Relaxed surfaces of ZnFeS2 (P-4m2)

Miller indices refer to the conventional cell with roughly a = 3.8 Å, c = 5.4 Å. A slab's termination, or an adsorbate's site, needn't be the most stable one. Unless it was free, the lattice is the bulk crystal's, which may come from another functional.

A (112) slab (12 Fe, 24 S and 12 Zn atoms), relaxed in r2SCAN:
48
Lattice="5.3123 0 0 0 15.2943 0 0 0 23.6963" pbc="T T F"
S 3.97 0.256 6.918
S 4.011 4.062 6.945
S 3.97 7.904 6.918
S 4.011 11.709 6.945
Zn 2.932 2.163 7.524
Zn 2.932 9.81 7.524
Fe 3.014 5.972 7.593
Fe 3.014 13.619 7.593
Zn 5.223 0.273 8.862
Fe 5.169 4.123 8.921
Zn 5.223 7.92 8.862
Fe 5.169 11.77 8.921
S 1.227 2.21 9.012
S 1.237 5.995 9.011
S 1.227 9.857 9.012
S 1.237 13.643 9.011
S 3.929 0.347 10.849
S 3.929 7.994 10.849
Fe 2.569 2.231 10.931
S 3.908 4.139 10.897
Zn 2.61 6.08 10.911
Fe 2.569 9.878 10.931
S 3.908 11.786 10.897
Zn 2.61 13.727 10.911
Fe 5.225 0.414 12.765
S 1.273 2.298 12.847
Zn 5.266 4.213 12.785
S 1.252 6.153 12.8
Fe 5.225 8.061 12.765
S 1.273 9.945 12.847
Zn 5.266 11.86 12.785
S 1.252 13.8 12.8
S 3.883 0.435 14.684
S 3.893 4.297 14.685
S 3.883 8.082 14.684
S 3.893 11.944 14.685
Zn 2.567 2.372 14.835
Fe 2.513 6.169 14.776
Zn 2.567 10.019 14.835
Fe 2.513 13.816 14.776
Fe 0.358 4.32 16.104
Fe 0.358 11.967 16.104
Zn 0.276 0.482 16.173
Zn 0.276 8.13 16.173
S 1.314 2.389 16.778
S 1.355 6.23 16.751
S 1.314 10.036 16.778
S 1.355 13.878 16.751

A (111) slab (12 Fe, 24 S and 12 Zn atoms, net moment 0.4 μB), relaxed in r2SCAN:
48
Lattice="5.3123 0 0 0 12.217 0 0 0 28.4913" pbc="T T F"
S 1.569 6.664 7.467
S 3.93 0.738 7.737
Zn 0.307 5.379 8.642
Zn 3.05 11.044 8.596
S 4.073 9.118 8.686
S 1.208 3.156 8.95
Fe 2.569 7.453 9.255
Fe 2.579 1.41 9.389
Fe 5.237 1.343 9.477
S 1.264 11.718 10.012
S 3.946 5.677 10.121
Zn 5.174 9.704 10.586
Zn 2.608 3.91 10.708
S 1.327 8.044 11.211
S 3.934 1.992 11.285
Fe 2.596 0.171 11.778
Fe 5.267 6.307 11.911
S 3.944 10.572 12.378
S 1.294 4.497 12.515
Zn 2.621 8.752 13.005
Zn 0.019 2.683 13.145
S 1.287 0.804 13.613
S 3.94 6.953 13.693
Fe 5.274 11.196 14.175
Fe 2.618 5.154 14.316
S 1.284 9.396 14.798
S 3.943 3.328 14.878
Zn 2.675 1.449 15.346
Zn 5.277 7.598 15.487
S 3.951 11.852 15.976
S 1.287 5.777 16.113
Fe 2.611 10.042 16.58
Fe 5.252 3.961 16.714
S 1.278 2.141 17.206
S 3.983 8.305 17.281
Zn 5.264 0.223 17.784
Zn 2.518 6.646 17.905
S 1.29 10.672 18.37
S 3.92 4.631 18.48
Fe 2.581 2.789 19.014
Fe 5.235 2.722 19.103
Fe 5.225 8.896 19.236
S 3.864 0.976 19.541
S 1.417 7.231 19.805
Zn 2.963 10.971 19.849
Zn 0.393 5.306 19.895
S 1.274 3.395 20.754
S 4.225 9.686 21.024

A (101) slab (8 Fe, 16 S and 8 Zn atoms), relaxed in r2SCAN with the first 16 atoms held:
32
Lattice="6.661 0 0 0 7.5127 0 0 0 24.223" pbc="T T F"
Zn 4.543 0 10.172
Fe 1.212 1.878 10.172
Zn 4.543 3.756 10.172
Fe 1.212 5.635 10.172
S 2.346 0 10.946
S 5.68 1.878 10.949
S 2.346 3.756 10.946
S 5.68 5.635 10.949
Zn 2.424 0 13.274
Fe 5.755 1.878 13.274
Zn 2.424 3.756 13.274
Fe 5.755 5.635 13.274
S 0.228 0 14.048
S 0.228 3.756 14.048
S 3.562 1.878 14.051
S 3.562 5.635 14.051
S 4.266 0 7.758
Zn 6.497 0 7.805
S 1.03 1.878 7.753
S 4.266 3.756 7.758
Zn 6.497 3.756 7.805
S 1.03 5.635 7.753
Fe 3.16 1.878 8.568
Fe 3.16 5.635 8.568
Zn 0.328 0 16.413
Fe 3.567 1.878 16.41
Zn 0.328 3.756 16.413
Fe 3.567 5.635 16.41
S 4.669 0 17.008
S 4.669 3.756 17.008
S 1.444 1.878 17.155
S 1.444 5.635 17.155

A (101) slab (8 Fe, 16 S and 8 Zn atoms), relaxed in r2SCAN with the first 16 atoms held:
32
Lattice="6.661 0 0 0 7.5127 0 0 0 24.223" pbc="T T F"
Zn 4.543 0 10.172
Fe 1.212 1.878 10.172
Zn 4.543 3.756 10.172
Fe 1.212 5.635 10.172
S 2.346 0 10.946
S 5.68 1.878 10.949
S 2.346 3.756 10.946
S 5.68 5.635 10.949
Zn 2.424 0 13.274
Fe 5.755 1.878 13.274
Zn 2.424 3.756 13.274
Fe 5.755 5.635 13.274
S 0.228 0 14.048
S 0.228 3.756 14.048
S 3.562 1.878 14.051
S 3.562 5.635 14.051
S 4.426 0 7.732
S 4.426 3.756 7.732
Zn 6.641 0 7.786
S 1.194 1.878 7.799
Zn 6.641 3.756 7.786
S 1.194 5.635 7.799
Fe 3.37 1.878 8.51
Fe 3.37 5.635 8.51
Zn 0.318 0 16.426
Fe 3.564 1.878 16.422
Zn 0.318 3.756 16.426
Fe 3.564 5.635 16.422
S 4.667 0 17.017
S 4.667 3.756 17.017
S 1.437 1.878 17.154
S 1.437 5.635 17.154
